Relaxed structures: F-43m ZnTe(110) on R-3m NaTmS2(10-14)

6 cells of ZnTe(110) on 5 of NaTmS2(10-14), with [1-10] along [3-2-1-1]; the film is strained by +2.9% and −4.3% in the plane and +1.3% along its normal. The learned potential PET-MAD placed the film on the substrate, for up to three pairs of terminations. DFT then relaxed up to 6 Å on each side of the interface, with the rest of the substrate held and the rest of the film rigid, and the same atoms of each slab alone.

The interface (35 Na, 70 S, 54 Te, 35 Tm and 54 Zn atoms), relaxed in r2SCAN+rVV10:
248
Lattice="3.896 7.9459 0 -15.5841 7.9459 0 0 0 51.2" pbc="T T F"
S -9.737 6.443 6.666
S -5.841 6.443 6.666
S -1.945 6.443 6.666
S 1.951 6.443 6.666
S -9.737 14.389 6.666
Na -7.789 4.378 6.796
Na -3.893 4.378 6.796
Na 0.003 4.378 6.796
Na -11.685 12.323 6.796
Na -7.789 12.323 6.796
S -1.947 2.208 6.877
S -13.635 10.154 6.877
S -9.739 10.154 6.877
S -5.843 10.154 6.877
S -1.947 10.154 6.877
Tm 0.001 0.276 6.964
Tm -11.687 8.222 6.964
Tm -7.791 8.222 6.964
Tm -3.895 8.222 6.964
Tm 0.001 8.222 6.964
S 0 0.431 9.613
Tm -1.948 2.361 9.611
Na -9.741 6.289 9.605
Na -5.845 6.289 9.605
Na -1.949 6.289 9.605
Na 1.947 6.289 9.605
S -11.688 8.377 9.613
S -7.792 8.377 9.613
S -3.896 8.377 9.613
S 0 8.377 9.613
Tm -13.636 10.307 9.611
Tm -9.74 10.307 9.611
Tm -5.844 10.307 9.611
Tm -1.948 10.307 9.611
Na -9.741 14.235 9.605
S -7.793 4.237 9.704
S -3.897 4.237 9.704
S -0.001 4.237 9.704
S -11.689 12.183 9.704
S -7.793 12.183 9.704
S -1.948 2.413 12.38
S -13.636 10.359 12.38
S -9.74 10.359 12.38
S -5.844 10.359 12.38
S -1.948 10.359 12.38
Na 0 0.305 12.463
Tm -7.792 4.278 12.463
Tm -3.896 4.278 12.463
Tm 0 4.278 12.463
S -9.74 6.143 12.547
S -5.844 6.143 12.547
S -1.948 6.143 12.547
S 1.948 6.143 12.547
Na -11.688 8.251 12.463
Na -7.792 8.251 12.463
Na -3.896 8.251 12.463
Na 0 8.251 12.463
Tm -11.688 12.224 12.463
Tm -7.792 12.224 12.463
S -9.74 14.089 12.547
Na -1.948 2.215 15.245
S -7.792 4.323 15.161
S -3.896 4.323 15.161
S 0 4.323 15.161
Tm -9.74 6.188 15.245
Tm -5.844 6.188 15.245
Tm -1.948 6.188 15.245
Tm 1.948 6.188 15.245
Na -13.636 10.161 15.245
Na -9.74 10.161 15.245
Na -5.844 10.161 15.245
Na -1.948 10.161 15.245
S -11.688 12.269 15.161
S -7.792 12.269 15.161
Tm -9.74 14.134 15.245
S 0 0.107 15.328
S -11.688 8.053 15.328
S -7.792 8.053 15.328
S -3.896 8.053 15.328
S 0 8.053 15.328
S -9.74 6.233 17.942
S -5.844 6.233 17.942
S -1.948 6.233 17.942
S 1.948 6.233 17.942
S -9.74 14.179 17.942
Tm 0 0.152 18.026
Na -7.792 4.125 18.026
Na -3.896 4.125 18.026
Na 0 4.125 18.026
Tm -11.688 8.098 18.026
Tm -7.792 8.098 18.026
Tm -3.896 8.098 18.026
Tm 0 8.098 18.026
Na -11.688 12.071 18.026
Na -7.792 12.071 18.026
S -1.948 2.018 18.109
S -13.636 9.963 18.109
S -9.74 9.963 18.109
S -5.844 9.963 18.109
S -1.948 9.963 18.109
S -0.02 0.19 20.727
S -7.808 8.148 20.741
S 0.006 8.148 20.742
S -11.662 8.158 20.738
S -3.906 8.153 20.727
Na -9.743 13.994 20.741
Tm -1.939 2.057 20.813
S -3.899 3.927 20.797
Na -5.872 6.037 20.796
Na 1.936 6.047 20.793
Na -9.726 6.067 20.776
Na -1.933 6.062 20.844
Tm -9.722 10.015 20.808
Tm -1.964 9.992 20.828
S 0.021 3.949 20.933
Tm -13.653 9.985 20.858
Tm -5.852 10.006 20.86
S -11.723 11.871 20.892
S -7.757 11.921 20.901
S -3.934 11.879 20.965
Tm -3.89 4.075 23.374
S -9.792 13.808 23.426
S -1.982 2.151 23.48
S -13.655 10.089 23.53
S -9.67 10.116 23.492
S -5.91 10.128 23.538
S -1.91 10.09 23.518
Tm -11.623 11.919 23.504
Tm -7.853 12.053 23.545
Tm -0.075 4 23.61
S -5.875 5.758 23.553
Na -3.935 7.905 23.604
Tm -3.87 11.899 23.644
S -1.968 5.845 23.664
Na -11.755 7.978 23.668
Na -11.695 15.866 23.655
Na -7.742 7.917 23.767
Na -0.032 7.958 23.772
S 2.028 5.657 24.238
S -9.741 5.809 24.377
Zn 1.707 5.527 26.643
Zn -10.482 6.417 26.592
Te -10.944 9.116 26.724
Te -0.49 4.001 26.788
Te -5.716 6.877 26.812
Te 1.344 8.138 26.795
Te -3.699 10.804 26.766
Te -8.922 13.071 26.779
Zn -0.443 1.511 27.424
Zn -8.947 10.576 27.387
Zn -5.605 4.377 27.465
Zn -3.662 8.285 27.457
Te -12.482 12.554 28.839
Zn -12.084 9.896 28.942
Zn -1.665 4.709 29.036
Te -9.214 6.026 28.956
Zn -4.981 11.387 29.026
Zn -10.156 13.768 28.997
Te -3.94 3.378 29.139
Zn -6.912 7.303 29.102
Te -1.98 7.339 29.132
Te -14.331 8.495 29.081
Zn 0.299 8.674 29.088
Te -7.19 9.924 29.15
Zn 1.931 5.283 31.135
Zn -0.066 1.337 31.229
Te -0.376 3.979 31.219
Zn -10.479 6.668 31.201
Te -10.822 9.3 31.208
Te -3.668 10.631 31.21
Te -8.855 13.255 31.233
Zn -5.302 4.024 31.29
Te -5.596 6.636 31.266
Te 1.568 7.932 31.252
Zn -3.35 8.005 31.281
Zn -8.557 10.639 31.278
Te -3.973 3.323 33.414
Zn -1.707 4.667 33.414
Te -9.168 5.972 33.414
Zn -6.902 7.316 33.414
Te -2.025 7.296 33.414
Te -14.363 8.621 33.414
Zn 0.241 8.64 33.414
Te -7.22 9.945 33.414
Zn -12.096 9.964 33.414
Zn -4.954 11.289 33.414
Te -12.415 12.594 33.414
Zn -10.148 13.937 33.414
Zn -0.083 1.356 35.594
Zn -5.278 4.005 35.594
Te -0.402 3.986 35.594
Zn 1.864 5.329 35.594
Te -5.597 6.634 35.594
Zn -10.473 6.654 35.594
Zn -3.33 7.978 35.594
Te 1.546 7.959 35.594
Te -10.791 9.283 35.594
Zn -8.525 10.627 35.594
Te -3.649 10.607 35.594
Te -8.843 13.256 35.594
Te -3.973 3.323 37.774
Zn -1.707 4.667 37.774
Te -9.168 5.972 37.774
Zn -6.902 7.316 37.774
Te -2.025 7.296 37.774
Te -14.363 8.621 37.774
Zn 0.241 8.64 37.774
Te -7.22 9.945 37.774
Zn -12.096 9.964 37.774
Zn -4.954 11.289 37.774
Te -12.415 12.594 37.774
Zn -10.148 13.937 37.774
Zn -0.093 1.364 39.924
Zn -5.288 4.013 39.924
Zn 1.855 5.337 39.924
Zn -10.482 6.662 39.924
Zn -3.34 7.986 39.924
Zn -8.534 10.634 39.924
Te -0.417 3.996 39.97
Te -5.612 6.644 39.97
Te 1.531 7.969 39.97
Te -10.807 9.293 39.97
Te -3.664 10.617 39.97
Te -8.858 13.266 39.97
Te -3.969 3.328 42.096
Te -9.163 5.977 42.096
Te -2.021 7.301 42.096
Te -14.358 8.625 42.096
Te -7.215 9.95 42.096
Te -12.41 12.598 42.096
Zn -1.689 4.665 42.208
Zn -6.884 7.313 42.208
Zn 0.258 8.637 42.208
Zn -12.079 9.962 42.208
Zn -4.936 11.286 42.208
Zn -10.131 13.935 42.208
Zn -0.502 1.582 43.794
Zn -5.697 4.23 43.794
Zn 1.446 5.555 43.794
Zn -10.891 6.879 43.794
Zn -3.749 8.203 43.794
Zn -8.943 10.852 43.794
Te -0.566 4.08 44.508
Te -5.76 6.729 44.508
Te 1.382 8.053 44.508
Te -10.955 9.378 44.508
Te -3.812 10.702 44.508
Te -9.007 13.351 44.508

The strained slab of F-43m ZnTe(110) alone (54 Te and 54 Zn atoms), relaxed in r2SCAN+rVV10:
108
Lattice="3.896 7.9459 0 -15.5841 7.9459 0 0 0 32" pbc="T T F"
Te -0.575 4.09 7.086
Te -5.771 6.737 7.085
Te 1.372 8.062 7.086
Te -10.966 9.387 7.085
Te -3.824 10.711 7.085
Te -9.018 13.36 7.086
Zn -0.514 1.593 7.801
Zn -5.71 4.241 7.8
Zn 1.434 5.565 7.8
Zn -10.904 6.89 7.801
Zn -3.761 8.214 7.801
Zn -8.956 10.862 7.802
Zn -1.701 4.674 9.387
Zn -6.895 7.323 9.387
Zn 0.248 8.648 9.387
Zn -12.09 9.972 9.387
Zn -4.947 11.295 9.387
Zn -10.141 13.944 9.387
Te -3.982 3.338 9.499
Te -9.176 5.987 9.5
Te -2.033 7.313 9.5
Te -14.37 8.635 9.499
Te -7.228 9.96 9.5
Te -12.422 12.608 9.5
Te -0.427 4.006 11.624
Te -5.623 6.654 11.624
Te 1.521 7.979 11.624
Te -10.817 9.303 11.624
Te -3.674 10.627 11.624
Te -8.87 13.276 11.625
Zn -0.104 1.375 11.671
Zn -5.3 4.023 11.671
Zn 1.844 5.348 11.671
Zn -10.495 6.672 11.671
Zn -3.352 7.996 11.671
Zn -8.546 10.645 11.671
Te -3.982 3.332 13.821
Zn -1.716 4.676 13.821
Te -9.177 5.981 13.821
Zn -6.911 7.324 13.821
Te -2.034 7.305 13.821
Te -14.372 8.629 13.821
Zn 0.232 8.649 13.821
Zn -12.105 9.973 13.821
Te -7.229 9.954 13.821
Zn -4.963 11.297 13.821
Te -12.424 12.602 13.821
Zn -10.157 13.946 13.821
Zn -0.093 1.365 16.001
Zn -5.287 4.014 16.001
Te -0.411 3.994 16.001
Zn 1.855 5.338 16.001
Te -5.606 6.643 16.001
Zn -10.482 6.662 16.001
Zn -3.339 7.987 16.001
Te 1.537 7.967 16.001
Te -10.8 9.292 16.001
Zn -8.534 10.635 16.001
Te -3.658 10.616 16.001
Te -8.852 13.264 16.001
Te -3.982 3.332 18.181
Zn -1.716 4.676 18.181
Te -9.177 5.981 18.181
Zn -6.911 7.324 18.181
Te -2.034 7.305 18.181
Te -14.372 8.629 18.181
Zn 0.232 8.649 18.181
Zn -12.105 9.973 18.181
Te -7.229 9.954 18.181
Zn -4.963 11.297 18.181
Te -12.424 12.602 18.181
Zn -10.157 13.946 18.181
Zn -0.102 1.373 20.331
Zn -5.297 4.022 20.331
Zn 1.846 5.346 20.331
Zn -10.491 6.67 20.331
Zn -3.349 7.995 20.331
Zn -8.543 10.643 20.331
Te -0.426 4.004 20.377
Te -5.621 6.653 20.377
Te 1.522 7.977 20.377
Te -10.816 9.302 20.377
Te -3.673 10.626 20.377
Te -8.868 13.275 20.377
Te -3.978 3.337 22.503
Te -9.172 5.985 22.503
Te -2.03 7.31 22.503
Te -14.367 8.634 22.503
Te -7.224 9.958 22.503
Te -12.419 12.607 22.503
Zn -1.699 4.673 22.615
Zn -6.893 7.322 22.615
Zn 0.249 8.646 22.615
Zn -12.088 9.97 22.615
Zn -4.945 11.295 22.615
Zn -10.14 13.943 22.615
Zn -0.511 1.59 24.201
Zn -5.706 4.239 24.201
Zn 1.437 5.563 24.201
Zn -10.9 6.888 24.201
Zn -3.758 8.212 24.201
Zn -8.952 10.861 24.201
Te -0.575 4.089 24.915
Te -5.769 6.738 24.915
Te 1.373 8.062 24.915
Te -10.964 9.386 24.915
Te -3.821 10.711 24.915
Te -9.016 13.359 24.915
